Relaxed point defects in Cu2HgGeSeS3 (Cm)

Each is one defect in a periodic cell, named by the atoms that it adds and removes. Nearby atoms may have rearranged, and its site needn't be the most stable one. Unless it was free, the lattice is the bulk crystal's, which may come from another functional.

One Se vacancy (Cu16Ge8Hg8S24Se7), relaxed in r2SCAN:
63
Lattice="-7.8959 -7.877 0.0063 7.8959 -7.877 -0.0063 -7.7834 0 10.6466" pbc="T T T"
Cu 3.944 -9.979 0.007
Cu 3.944 -5.775 0.007
Cu 0.076 -13.913 0.075
Cu -3.975 -9.943 0.094
Cu 0.031 -9.739 0.054
Cu 0.031 -6.014 0.054
Cu -3.975 -5.811 0.094
Cu 0.076 -1.841 0.075
S -1.966 -13.996 1.126
S -1.966 -1.758 1.126
S 1.992 -10.041 1.204
S -1.971 -9.638 1.179
S -1.971 -6.116 1.179
S 1.992 -5.713 1.204
S -5.919 -9.948 1.305
S -5.919 -5.806 1.305
Hg -1.993 -11.842 2.534
Hg -1.993 -3.912 2.534
Ge 1.96 -11.851 2.573
Ge -9.636 -7.877 2.572
Ge -2.089 -7.877 2.614
Ge 1.96 -3.902 2.573
Hg 2.091 -7.877 2.665
Hg -6.958 -7.877 3.057
S -3.912 -7.877 3.914
S 0.176 -11.809 3.972
S 4.351 -7.877 3.987
S 0.176 -3.945 3.972
Se -4.106 -11.815 4.108
Se -0.173 -7.877 4.081
Se -4.106 -3.939 4.108
Cu -3.829 -13.927 5.304
Cu 0.072 -9.961 5.326
Cu -3.812 -9.674 5.281
Cu -3.812 -6.08 5.281
Cu 0.072 -5.793 5.326
Cu -3.829 -1.827 5.304
Cu -7.723 -10.266 5.572
Cu -7.723 -5.488 5.572
S -5.828 -13.99 6.458
S -9.771 -10.034 6.502
S -1.906 -10.041 6.497
S -5.808 -9.631 6.474
S -5.808 -6.123 6.474
S -9.771 -5.72 6.502
S -1.906 -5.713 6.497
S -5.828 -1.764 6.458
Hg -5.818 -11.833 7.901
Ge -1.921 -11.812 7.919
Ge -5.9 -7.877 7.916
Hg -1.849 -7.877 7.938
Ge 2.022 -7.877 7.879
Hg -5.818 -3.921 7.901
Ge -1.921 -3.942 7.919
Hg -9.776 -7.877 7.968
S 0.293 -7.877 9.334
Se -7.965 -11.823 9.432
S -3.686 -11.85 9.352
Se -11.95 -7.877 9.427
S -7.627 -7.877 9.366
Se -4.045 -7.877 9.407
Se -7.965 -3.931 9.432
S -3.686 -3.904 9.352

Ni in place of one Cu atom (Cu11Ge6Hg6NiS18Se6, charge +1, atomic moments summing to 1.8 μB), loosely relaxed in r2SCAN:
48
Lattice="3.8917 -7.877 -5.3233 4.0042 -7.877 5.317 -7.8959 -7.877 0.0063" pbc="T T T"
S 1.891 -9.664 -4.169
S -2.045 -13.566 -4.121
Ge 1.922 -7.894 -2.769
Hg -1.97 -15.803 -2.698
Ge -2.043 -11.759 -2.72
Hg 1.991 -11.832 -2.726
S 0.149 -15.789 -1.306
Se 3.729 -15.754 -1.259
S -3.797 -11.82 -1.302
S 4.101 -11.821 -1.31
Se -4.155 -7.872 -1.25
S 0.17 -7.843 -1.328
Se -0.195 -3.899 -1.267
Se -0.206 -19.712 -1.248
Se -0.194 -11.813 -1.237
Se 3.746 -7.868 -1.243
Ni 0.064 -21.769 -0.007
Cu 3.949 -17.839 -0.005
Cu -0.013 -17.65 0.035
Cu 0.021 -13.923 -0.004
Cu -3.956 -13.673 0.024
Cu 3.964 -13.69 0.01
Cu -3.957 -9.955 -0.01
Cu 3.954 -9.968 -0.002
Cu -0.017 -9.711 -0.009
Cu -0.033 -5.991 -0.007
Cu -3.975 -5.807 0.011
Cu -0.017 -1.824 0.008
S 1.964 -17.905 1.149
S -1.984 -13.963 1.14
S 5.949 -13.982 1.086
S 1.948 -10.057 1.124
S -2.005 -9.655 1.141
S 1.936 -5.723 1.132
S -2.02 -17.516 1.175
S 1.968 -13.597 1.151
S -5.93 -10.057 1.154
S -2.013 -6.108 1.151
Hg 1.977 -7.919 2.528
Ge 1.92 -3.966 2.544
Hg -1.905 -19.713 2.593
Hg 2.039 -15.757 2.591
Ge -1.979 -15.721 2.554
Hg -1.868 -11.804 2.556
Ge 1.951 -11.82 2.551
Ge -2.004 -7.883 2.559
S -3.789 -15.723 3.991
S 0.218 -11.819 4.014

Ni in place of one Cu atom (Cu11Ge6Hg6NiS18Se6, charge +3, atomic moments summing to 1.8 μB), loosely relaxed in r2SCAN:
48
Lattice="3.8917 -7.877 -5.3233 4.0042 -7.877 5.317 -7.8959 -7.877 0.0063" pbc="T T T"
S -2.121 -13.6 -4.217
S 1.882 -9.675 -4.17
Ge -2.064 -11.81 -2.76
Hg -1.965 -15.781 -2.73
Hg 1.989 -11.846 -2.74
Ge 1.909 -7.934 -2.733
Se -0.141 -19.652 -1.251
S 0.14 -15.77 -1.32
Se 3.741 -15.748 -1.25
S -3.802 -11.82 -1.307
Se -0.206 -11.823 -1.264
S 4.097 -11.822 -1.309
S 0.155 -7.865 -1.302
Se -4.135 -7.864 -1.238
Se 3.764 -7.86 -1.241
Se -0.195 -3.907 -1.248
Ni -0.05 -21.724 -0.055
Cu 3.931 -17.835 -0.013
Cu -0.012 -17.61 0.041
Cu 0.023 -13.905 -0.016
Cu -3.957 -13.671 0.024
Cu 3.97 -13.683 0.011
Cu 3.948 -9.957 -0.019
Cu -3.967 -9.948 -0.016
Cu -0.013 -9.744 -0.003
Cu -0.026 -5.988 -0.012
Cu -3.997 -5.8 0.012
Cu -0.022 -1.84 0.013
S -1.974 -13.969 1.14
S 1.962 -10.038 1.141
S -2.005 -9.652 1.139
S -2.013 -6.11 1.143
S 1.941 -5.725 1.148
S 1.959 -17.905 1.16
S -2.018 -17.529 1.172
S 5.932 -14 1.161
S 1.971 -13.602 1.159
S -5.929 -10.063 1.164
Hg -1.838 -11.804 2.522
Hg 2.004 -7.904 2.543
Hg -1.914 -19.697 2.609
Hg 2.055 -15.759 2.594
Ge -1.956 -15.735 2.559
Ge 1.964 -11.823 2.555
Ge -1.999 -7.886 2.556
Ge 1.947 -3.969 2.564
S -3.733 -15.729 4.046
S 0.219 -11.818 4.011

Ni in place of one Cu atom (Cu11Ge6Hg6NiS18Se6, atomic moments summing to 1 μB), loosely relaxed in r2SCAN:
48
Lattice="3.8917 -7.877 -5.3233 4.0042 -7.877 5.317 -7.8959 -7.877 0.0063" pbc="T T T"
S -2.068 -13.577 -4.219
S 1.9 -9.642 -4.175
Hg -1.968 -15.744 -2.757
Ge -2.053 -11.828 -2.756
Ge 1.901 -7.866 -2.769
Hg 1.981 -11.82 -2.744
S 0.144 -15.795 -1.318
Se 3.744 -15.747 -1.27
S -3.793 -11.827 -1.306
S 4.105 -11.828 -1.326
Se -4.16 -7.873 -1.253
S 0.158 -7.868 -1.323
Se 3.747 -7.873 -1.26
Se -0.214 -3.894 -1.253
Se -0.205 -19.77 -1.23
Se -0.202 -11.821 -1.249
Ni 0.015 -21.826 0.031
Cu 3.959 -17.836 -0.013
Cu 0.009 -17.668 0.002
Cu 0.015 -13.929 -0.012
Cu -3.955 -13.684 0.022
Cu 3.951 -13.683 0.012
Cu -3.953 -9.962 -0.01
Cu 3.957 -9.974 -0.014
Cu -0.017 -9.733 0
Cu -0.015 -6.008 -0.026
Cu -3.951 -5.791 0.007
Cu 0.001 -1.798 -0.004
S 1.971 -17.932 1.144
S -1.995 -17.543 1.14
S -1.98 -13.988 1.131
S 5.921 -13.963 1.124
S 1.954 -10.062 1.119
S -2.001 -9.665 1.145
S -1.996 -6.111 1.144
S 1.936 -5.733 1.131
S 1.96 -13.606 1.152
S -5.929 -10.059 1.159
Ge -1.988 -15.76 2.543
Ge 1.949 -11.824 2.548
Ge 1.949 -3.972 2.548
Hg -1.918 -19.706 2.596
Hg 2.03 -15.785 2.582
Hg -1.919 -11.835 2.575
Ge -2.001 -7.887 2.555
Hg 2.035 -7.925 2.556
S -3.749 -15.696 3.989
S 0.208 -11.814 3.994

Ni in place of one Cu atom (Cu11Ge6Hg6NiS18Se6, charge +2, atomic moments summing to 2.7 μB), loosely relaxed in r2SCAN:
48
Lattice="3.8917 -7.877 -5.3233 4.0042 -7.877 5.317 -7.8959 -7.877 0.0063" pbc="T T T"
S 1.884 -9.669 -4.161
S -2.036 -13.55 -4.13
Ge 1.912 -7.892 -2.767
Hg -1.955 -15.784 -2.723
Ge -2.025 -11.764 -2.72
Hg 1.988 -11.841 -2.729
S 0.143 -15.783 -1.308
Se 3.731 -15.753 -1.256
S -3.803 -11.825 -1.308
S 4.1 -11.823 -1.314
S 0.17 -7.852 -1.316
Se 3.758 -7.864 -1.252
Se -0.185 -3.898 -1.264
Se -0.205 -19.73 -1.225
Se -0.184 -11.809 -1.237
Se -4.148 -7.868 -1.241
Ni 0.057 -21.791 0.016
Cu 3.936 -17.838 -0.001
Cu -0.012 -17.642 0.031
Cu 0.015 -13.91 -0.015
Cu -3.957 -13.678 0.027
Cu 3.94 -13.688 -0.003
Cu -3.96 -9.959 -0.014
Cu 3.957 -9.96 -0.014
Cu -0.014 -9.722 -0.001
Cu -0.025 -5.985 -0.011
Cu -3.965 -5.796 0.008
Cu -0.031 -1.828 0.003
S -1.978 -13.969 1.144
S 5.923 -13.987 1.084
S -5.938 -10.052 1.149
S 1.959 -10.054 1.12
S -2.004 -9.657 1.142
S -2.002 -6.113 1.149
S 1.935 -5.718 1.14
S 1.955 -17.893 1.16
S -2.013 -17.529 1.177
S 1.954 -13.595 1.156
Hg 1.978 -7.918 2.522
Hg -1.912 -19.717 2.584
Ge -1.987 -15.736 2.56
Hg 2.051 -15.747 2.597
Hg -1.88 -11.809 2.559
Ge 1.968 -11.818 2.553
Ge -2.008 -7.887 2.557
Ge 1.942 -3.956 2.555
S -3.802 -15.73 3.986
S 0.221 -11.81 4.003

Au in place of one Cu atom (AuCu11Ge6Hg6S18Se6), loosely relaxed in r2SCAN:
48
Lattice="3.8917 -7.877 -5.3233 4.0042 -7.877 5.317 -7.8959 -7.877 0.0063" pbc="T T T"
S 1.893 -9.656 -4.183
S -1.804 -13.576 -4.036
Hg 1.97 -11.823 -2.764
Hg -1.981 -15.866 -2.66
Ge -1.985 -11.757 -2.711
Ge 1.835 -7.921 -2.73
Se -0.22 -19.626 -1.322
S 0.17 -15.735 -1.314
Se 3.742 -15.741 -1.296
S -3.757 -11.792 -1.296
S 4.091 -11.783 -1.339
Se -4.162 -7.854 -1.267
S 0.124 -7.911 -1.257
Se 3.71 -7.838 -1.255
Se -0.2 -3.93 -1.266
Se -0.157 -11.759 -1.205
Cu 3.764 -13.649 -0.11
Cu -3.853 -5.777 -0.067
Cu -0.022 -1.836 -0.056
Cu 3.952 -17.814 -0.007
Cu 0.031 -17.602 -0.023
Cu -0.03 -13.884 -0.013
Cu -3.945 -13.649 0.015
Cu -3.957 -9.932 0.004
Cu 3.962 -9.933 -0.005
Cu 0.021 -6.012 -0.008
Cu -0.007 -9.728 0.094
Au -0.052 -21.628 0.668
S 1.977 -17.903 1.145
S -1.973 -17.54 1.117
S -1.995 -13.996 1.13
S -5.967 -10.016 1.101
S 1.986 -10.016 1.15
S -1.956 -6.095 1.135
S 1.956 -5.687 1.137
S 5.589 -14.001 1.228
S 1.882 -13.58 1.163
S -2.023 -9.652 1.168
Ge -2.004 -15.775 2.535
Ge 1.961 -11.788 2.545
Ge -2.001 -7.871 2.54
Ge 1.939 -3.902 2.523
Hg -1.859 -19.652 2.606
Hg 2.04 -15.751 2.594
Hg -1.92 -11.859 2.592
Hg 2.073 -7.842 2.598
S -3.716 -15.745 3.965
S 0.215 -11.783 3.982

W in place of one Cu atom (Cu11Ge6Hg6S18Se6W, charge +3), loosely relaxed in r2SCAN:
48
Lattice="3.8917 -7.877 -5.3233 4.0042 -7.877 5.317 -7.8959 -7.877 0.0063" pbc="T T T"
S -2.153 -13.661 -4.163
S 1.866 -9.675 -4.15
Hg 1.978 -11.868 -2.725
Ge -2.032 -11.752 -2.729
Ge 1.888 -7.964 -2.69
Hg -1.981 -15.985 -2.617
Se -0.142 -19.698 -1.312
S 0.138 -15.765 -1.305
S -3.778 -11.832 -1.297
S 4.099 -11.81 -1.317
Se -4.129 -7.882 -1.277
Se 3.707 -15.764 -1.211
Se -0.193 -11.812 -1.236
S 0.157 -7.882 -1.247
Se 3.743 -7.862 -1.218
Se -0.179 -3.896 -1.24
W -0.049 -21.706 -0.067
Cu 3.937 -17.871 0.024
Cu 0.031 -17.612 0.035
Cu 0.055 -13.895 0.001
Cu -3.915 -13.671 0.019
Cu 3.961 -13.653 -0.026
Cu 3.93 -9.968 -0.014
Cu -3.97 -9.945 -0.046
Cu -0.042 -5.995 0.026
Cu -3.991 -5.87 0.006
Cu -0.077 -1.809 0.014
Cu -0.01 -9.757 0.053
S -1.997 -17.52 1.09
S -1.954 -13.947 1.123
S -5.957 -10.049 1.08
S -2.043 -9.651 1.147
S 1.959 -5.719 1.1
S 1.967 -17.898 1.154
S 5.948 -13.949 1.163
S 1.994 -13.593 1.173
S 1.975 -10.058 1.159
S -2.033 -6.12 1.151
Hg -1.67 -11.782 2.436
Hg 1.787 -7.869 2.411
Ge -1.904 -15.735 2.489
Ge 1.88 -3.945 2.492
Hg 2.1 -15.738 2.605
Ge 1.973 -11.826 2.584
Ge -2.011 -7.882 2.572
Hg -1.878 -19.508 2.69
S -3.776 -15.694 4.001
S 0.241 -11.853 4.065

W in place of one Cu atom (Cu11Ge6Hg6S18Se6W, charge +1), loosely relaxed in r2SCAN:
48
Lattice="3.8917 -7.877 -5.3233 4.0042 -7.877 5.317 -7.8959 -7.877 0.0063" pbc="T T T"
S -2.077 -13.664 -4.147
S 1.879 -9.654 -4.146
Hg 1.996 -11.847 -2.785
Hg -1.962 -15.917 -2.658
Ge -2.037 -11.798 -2.712
Ge 1.866 -7.881 -2.711
S 4.105 -11.824 -1.354
Se -0.126 -19.648 -1.303
S 0.154 -15.774 -1.288
S -3.789 -11.814 -1.292
Se -0.166 -11.826 -1.253
Se -4.168 -7.902 -1.306
Se 3.705 -15.789 -1.239
S 0.136 -7.932 -1.235
Se 3.746 -7.886 -1.235
Se -0.179 -3.926 -1.247
W -0.026 -21.713 -0.055
Cu 3.908 -13.677 -0.083
Cu 3.949 -17.885 0.037
Cu 0.041 -13.901 -0.004
Cu -3.928 -13.686 0
Cu 3.95 -9.988 -0.021
Cu -3.968 -9.948 -0.007
Cu 0.01 -9.8 0.045
Cu -0.03 -6.027 -0.017
Cu -3.99 -5.87 -0.041
Cu -0.059 -1.857 0.019
Cu 0.042 -17.612 0.051
S 5.894 -13.92 1.042
S -1.986 -17.565 1.097
S -1.957 -13.967 1.106
S -5.96 -10.052 1.098
S -2.016 -9.644 1.134
S -2.032 -6.124 1.141
S 1.946 -5.738 1.095
S 1.975 -17.924 1.176
S 1.982 -13.605 1.16
S 1.99 -10.07 1.161
Ge -1.985 -15.765 2.478
Hg -1.764 -11.804 2.483
Hg 1.876 -7.876 2.462
Ge 1.936 -3.956 2.491
Hg -1.885 -19.657 2.606
Hg 2.077 -15.743 2.625
Ge 1.979 -11.839 2.577
Ge -2.021 -7.886 2.56
S -3.787 -15.742 4.029
S 0.248 -11.849 4.04

W in place of one Cu atom (Cu11Ge6Hg6S18Se6W, charge -1), loosely relaxed in r2SCAN:
48
Lattice="3.8917 -7.877 -5.3233 4.0042 -7.877 5.317 -7.8959 -7.877 0.0063" pbc="T T T"
S -2.231 -13.825 -4.575
S 1.886 -9.64 -4.165
Ge 1.786 -15.709 -2.688
Hg -2.145 -15.632 -2.737
Ge -1.957 -11.979 -2.697
Hg -5.682 -11.855 -2.689
Hg 1.784 -11.697 -2.734
Hg -1.756 -8.015 -2.683
Ge 1.687 -7.709 -2.743
Se -0.125 -19.506 -1.499
S 4.016 -11.764 -1.392
S 0.029 -15.696 -1.298
Se -4.097 -7.948 -1.344
Se -0.087 -3.987 -1.252
Se 3.633 -15.729 -1.159
Se 3.642 -7.894 -1.221
S -3.738 -11.788 -1.147
Se -0.142 -11.767 -1.004
S 0.085 -7.971 -1.011
W -0.05 -21.696 -0.482
Cu 3.946 -13.583 -0.067
Cu -3.966 -5.899 -0.119
Cu 0.048 -17.552 0.006
Cu -3.964 -13.72 -0.003
Cu 3.992 -9.959 -0.021
Cu -0.073 -1.863 -0.049
Cu 3.93 -17.885 0.092
Cu 0.07 -13.906 0.097
Cu -3.985 -9.918 0.079
Cu -0.101 -6.009 0.098
Cu 0.025 -9.783 0.287
S 6.064 -13.655 0.783
S -1.953 -17.629 1.095
S -1.994 -14.044 1.144
S -6.017 -9.953 1.116
S 1.912 -5.676 1.143
S 1.941 -17.927 1.173
S 2.04 -13.637 1.226
S 2.081 -10.072 1.249
S -2.062 -9.625 1.249
S -2.103 -6.067 1.227
Hg -1.64 -11.868 2.424
Hg 1.651 -7.853 2.408
Ge -1.928 -15.863 2.477
Ge 1.835 -3.849 2.478
Ge 2.054 -11.861 2.624
S 4.034 -7.99 3.795
S 0.293 -11.827 4.055

W in place of one Cu atom (Cu11Ge6Hg6S18Se6W, charge -3), loosely relaxed in r2SCAN:
48
Lattice="3.8917 -7.877 -5.3233 4.0042 -7.877 5.317 -7.8959 -7.877 0.0063" pbc="T T T"
S -2.151 -13.846 -4.774
S 1.752 -9.88 -3.977
Ge 1.58 -7.754 -2.852
Ge -2.002 -11.967 -2.837
Ge 1.835 -15.74 -2.687
Hg -2.176 -15.444 -2.748
Hg -1.829 -8.032 -2.688
Hg 1.934 -11.867 -2.435
Se -0.074 -19.695 -1.399
Se -4.129 -7.88 -1.447
Se -0.06 -4.25 -1.41
S 0.026 -15.767 -1.345
Se 3.771 -15.75 -1.331
S -3.811 -11.692 -1.339
S 4.189 -11.718 -1.262
Se 3.573 -7.803 -1.305
Se -0.242 -11.746 -1.06
S 0.043 -8.007 -1.032
Cu -3.844 -5.897 -0.171
Cu 0.168 -13.927 -0.056
Cu 4.009 -13.679 -0.054
Cu -3.942 -13.594 -0.107
Cu 3.935 -17.841 0.001
Cu -4.052 -9.863 -0.007
Cu 3.919 -9.818 -0.005
Cu -0.142 -17.555 0.128
Cu -0.13 -6.138 0.171
Cu 0.05 -9.799 0.28
Cu -0.131 -2.661 0.414
S 6.187 -13.676 0.736
S -1.901 -13.817 0.954
S 1.886 -5.488 0.977
S 1.904 -17.914 1.075
S 2.062 -13.626 1.147
S -2.1 -9.547 1.15
S -2.142 -17.164 1.252
S -5.956 -9.961 1.259
S 2.04 -9.953 1.307
S -2.104 -6.051 1.287
Hg -1.741 -19.383 2.371
Hg -1.753 -11.736 2.374
Ge -5.913 -11.758 2.547
Ge 2.04 -11.834 2.541
Hg 2.326 -7.51 2.586
Ge -2.232 -15.207 2.723
S 0.275 -11.822 3.965
S 3.836 -8.684 4.566
W -3.895 -14.42 4.712

W in place of one Cu atom (Cu11Ge6Hg6S18Se6W, charge -2, atomic moments summing to 0.8 μB), loosely relaxed in r2SCAN:
48
Lattice="3.8917 -7.877 -5.3233 4.0042 -7.877 5.317 -7.8959 -7.877 0.0063" pbc="T T T"
S -2.152 -13.877 -4.834
S 1.666 -9.836 -3.955
Ge -2.024 -12.001 -2.866
Hg -2.018 -15.426 -2.824
Ge 1.917 -7.891 -2.811
Ge 1.85 -15.701 -2.712
Hg 1.988 -11.932 -2.354
Se -4.081 -7.897 -1.467
Se -0.184 -4.22 -1.355
Se -0.164 -19.819 -1.295
S 0.068 -15.745 -1.334
Se 3.764 -15.724 -1.336
S -3.797 -11.686 -1.317
S 0.138 -7.886 -1.344
Se 3.743 -7.81 -1.262
S 4.204 -11.788 -1.191
Se -0.257 -11.657 -1.133
Cu -3.829 -5.905 -0.199
Cu 3.893 -17.819 -0.077
Cu 0.12 -13.839 -0.111
Cu -3.91 -13.545 -0.049
Cu -4.074 -9.86 0.017
Cu 3.943 -9.872 0.036
Cu -0.164 -17.574 0.113
Cu 4.031 -13.72 0.069
Cu 0.006 -9.632 0.128
Cu -0.113 -6.176 0.108
Cu -0.236 -2.621 0.55
S 1.887 -17.957 1.026
S 6.121 -14.068 0.956
S -1.897 -13.752 0.991
S 1.888 -5.522 0.958
S 2.01 -13.555 1.117
S -2.077 -9.504 1.111
S -2.115 -17.149 1.229
S 1.992 -9.885 1.239
S -2.075 -6.021 1.239
S -5.988 -10.015 1.307
Hg 2.125 -15.887 2.439
Hg -1.871 -11.661 2.445
Ge 1.974 -11.755 2.502
Hg 2.304 -7.527 2.616
Ge 1.969 -3.945 2.56
Ge -2.207 -15.191 2.735
Hg -1.898 -19.095 2.774
S 0.235 -11.803 3.949
S 3.975 -8.848 4.42
W -3.891 -14.564 4.697

W in place of one Cu atom (Cu11Ge6Hg6S18Se6W, atomic moments summing to 0.7 μB), loosely relaxed in r2SCAN:
48
Lattice="3.8917 -7.877 -5.3233 4.0042 -7.877 5.317 -7.8959 -7.877 0.0063" pbc="T T T"
S -2.003 -13.665 -4.068
S 1.881 -9.66 -4.137
Hg 1.987 -11.844 -2.794
Ge -2.024 -11.789 -2.696
Hg -1.937 -7.888 -2.663
Ge 1.829 -7.854 -2.716
Hg -2.004 -15.972 -2.622
S 4.105 -11.832 -1.387
S 0.149 -15.791 -1.295
Se 3.72 -15.788 -1.254
S -3.782 -11.808 -1.29
Se -4.182 -7.866 -1.311
Se -0.097 -19.666 -1.239
Se -0.163 -11.833 -1.237
S 0.111 -7.951 -1.196
Se 3.721 -7.888 -1.213
Se -0.185 -3.922 -1.247
Cu 3.897 -13.675 -0.111
W 0.027 -21.684 0.011
Cu 3.971 -17.871 0.029
Cu 0.057 -13.925 -0.007
Cu -3.919 -13.681 0.001
Cu 3.966 -10.02 -0.048
Cu -3.971 -9.914 -0.043
Cu -0.026 -6.025 -0.007
Cu -3.977 -5.843 -0.035
Cu -0.088 -1.809 -0.021
Cu 0.045 -17.603 0.071
Cu -0.011 -9.817 0.075
S 5.903 -13.887 0.974
S -5.981 -10.001 1.036
S -1.991 -17.584 1.093
S -1.942 -13.965 1.093
S 1.992 -10.123 1.129
S -2.039 -9.656 1.143
S -2.023 -6.13 1.145
S 1.953 -5.73 1.085
S 1.996 -17.927 1.176
S 1.986 -13.64 1.171
Hg 1.925 -7.903 2.438
Ge -2.029 -15.767 2.478
Hg -1.809 -11.83 2.497
Ge 1.972 -3.928 2.465
Hg -1.889 -19.69 2.584
Ge 1.975 -11.858 2.567
Ge -2.016 -7.894 2.562
S -3.836 -15.657 4.045
S 0.24 -11.843 4.027

W in place of one Cu atom (Cu11Ge6Hg6S18Se6W, charge +2, atomic moments summing to 0.9 μB), loosely relaxed in r2SCAN:
48
Lattice="3.8917 -7.877 -5.3233 4.0042 -7.877 5.317 -7.8959 -7.877 0.0063" pbc="T T T"
S -2.096 -13.649 -4.174
S 1.867 -9.665 -4.154
Ge -2.033 -11.775 -2.727
Hg 1.985 -11.849 -2.74
Ge 1.882 -7.936 -2.701
Hg -1.974 -15.932 -2.645
Se -0.128 -19.642 -1.294
S 0.14 -15.761 -1.297
S -3.779 -11.816 -1.291
S 4.098 -11.811 -1.326
Se -4.142 -7.881 -1.279
S 0.156 -7.901 -1.253
Se 3.706 -15.761 -1.222
Se -0.185 -11.819 -1.241
Se 3.743 -7.871 -1.222
Se -0.187 -3.907 -1.24
W -0.051 -21.709 -0.063
Cu 3.937 -17.871 0.022
Cu 0.053 -13.893 0.006
Cu -3.923 -13.67 0.011
Cu 3.954 -13.654 -0.034
Cu 3.938 -9.975 -0.01
Cu -3.974 -9.941 -0.019
Cu -0.013 -9.772 0.04
Cu -0.032 -6.01 0.003
Cu -3.969 -5.858 -0.004
Cu -0.066 -1.829 0.019
Cu 0.034 -17.598 0.053
S -1.998 -17.525 1.107
S -1.959 -13.954 1.114
S -5.961 -10.056 1.106
S -2.033 -9.65 1.147
S 1.952 -5.716 1.101
S 1.972 -17.902 1.167
S 5.904 -13.943 1.155
S 1.991 -13.589 1.166
S 1.973 -10.058 1.155
S -2.014 -6.119 1.151
Hg 1.824 -7.871 2.431
Ge -1.942 -15.736 2.497
Hg -1.722 -11.791 2.463
Ge 1.918 -3.952 2.514
Hg 2.087 -15.735 2.608
Ge 1.97 -11.822 2.579
Ge -2.019 -7.881 2.572
Hg -1.888 -19.557 2.67
S -3.782 -15.739 4.002
S 0.236 -11.847 4.052

Ti in place of one Cu atom (Cu11Ge6Hg6S18Se6Ti, charge +3), relaxed in r2SCAN:
48
Lattice="3.8917 -7.877 -5.3233 4.0042 -7.877 5.317 -7.8959 -7.877 0.0063" pbc="T T T"
S -2.078 -13.591 -4.16
S 1.869 -9.682 -4.149
Hg 1.937 -11.897 -2.748
Ge -2.054 -11.727 -2.713
Ge 1.899 -7.969 -2.703
Hg -1.968 -15.967 -2.623
Se -0.19 -19.654 -1.323
S 0.147 -15.755 -1.306
S -3.799 -11.826 -1.3
S 4.071 -11.792 -1.325
Se -4.12 -7.908 -1.268
S 0.158 -7.874 -1.293
Se 3.71 -15.742 -1.217
Se -0.211 -11.797 -1.235
Se 3.75 -7.852 -1.227
Se -0.201 -3.912 -1.239
Ti -0.042 -21.73 -0.046
Cu 3.951 -17.844 -0.006
Cu 0.043 -17.613 0.036
Cu 0.032 -13.891 -0.005
Cu -3.926 -13.664 0.019
Cu 3.953 -13.63 -0.021
Cu -3.952 -9.967 0.003
Cu 3.937 -9.948 -0.009
Cu 0.014 -9.73 0.034
Cu -0.017 -6.015 0.007
Cu -3.974 -5.877 -0.013
Cu -0.075 -1.821 0.009
S -1.994 -17.51 1.108
S -1.969 -13.95 1.132
S -5.952 -10.074 1.106
S -2.01 -6.133 1.13
S 1.957 -5.736 1.12
S 1.982 -17.893 1.151
S 5.887 -13.971 1.186
S 1.975 -13.578 1.16
S 1.977 -10.052 1.155
S -2.01 -9.663 1.153
Ge -1.887 -15.734 2.495
Hg -1.714 -11.795 2.49
Hg 1.852 -7.901 2.48
Ge 1.851 -3.968 2.5
Hg 2.08 -15.718 2.576
Ge 1.962 -11.82 2.575
Ge -2.004 -7.885 2.565
Hg -1.917 -19.535 2.68
S -3.723 -15.761 3.974
S 0.241 -11.846 4.06

Ti in place of one Cu atom (Cu11Ge6Hg6S18Se6Ti, charge +1, atomic moments summing to 1.6 μB), loosely relaxed in r2SCAN:
48
Lattice="3.8917 -7.877 -5.3233 4.0042 -7.877 5.317 -7.8959 -7.877 0.0063" pbc="T T T"
S 1.875 -9.665 -4.162
S -1.969 -13.596 -4.079
Hg 1.975 -11.858 -2.758
Hg -1.959 -15.872 -2.677
Ge -2.02 -11.762 -2.715
Ge 1.864 -7.936 -2.708
Se -0.187 -19.568 -1.34
S 0.157 -15.74 -1.308
S -3.785 -11.812 -1.302
S 4.092 -11.814 -1.328
Se -4.149 -7.879 -1.267
S 0.142 -7.904 -1.265
Se -0.194 -3.943 -1.253
Se 3.716 -15.745 -1.246
Se -0.175 -11.792 -1.234
Se 3.737 -7.859 -1.246
Ti -0.035 -21.741 -0.023
Cu 3.945 -17.844 -0.005
Cu 0.032 -17.574 0.037
Cu 0.012 -13.887 -0.004
Cu -3.933 -13.669 0.009
Cu 3.882 -13.656 -0.027
Cu -3.955 -9.955 0
Cu 3.949 -9.959 -0.017
Cu 0.011 -9.754 0.046
Cu 0.004 -6.024 0
Cu -3.933 -5.834 -0.008
Cu -0.049 -1.88 0.011
S -1.99 -17.531 1.113
S -1.976 -13.975 1.129
S -5.954 -10.046 1.115
S -2.009 -9.654 1.148
S -1.983 -6.119 1.143
S 1.958 -5.716 1.126
S 1.975 -17.899 1.157
S 5.781 -13.988 1.208
S 1.933 -13.581 1.169
S 1.984 -10.047 1.155
Ge -1.951 -15.762 2.507
Hg -1.811 -11.81 2.532
Hg 1.932 -7.877 2.516
Ge 1.913 -3.934 2.516
Hg -1.902 -19.635 2.619
Hg 2.061 -15.729 2.6
Ge 1.961 -11.811 2.572
Ge -2.007 -7.882 2.557
S -3.748 -15.852 3.929
S 0.231 -11.832 4.032
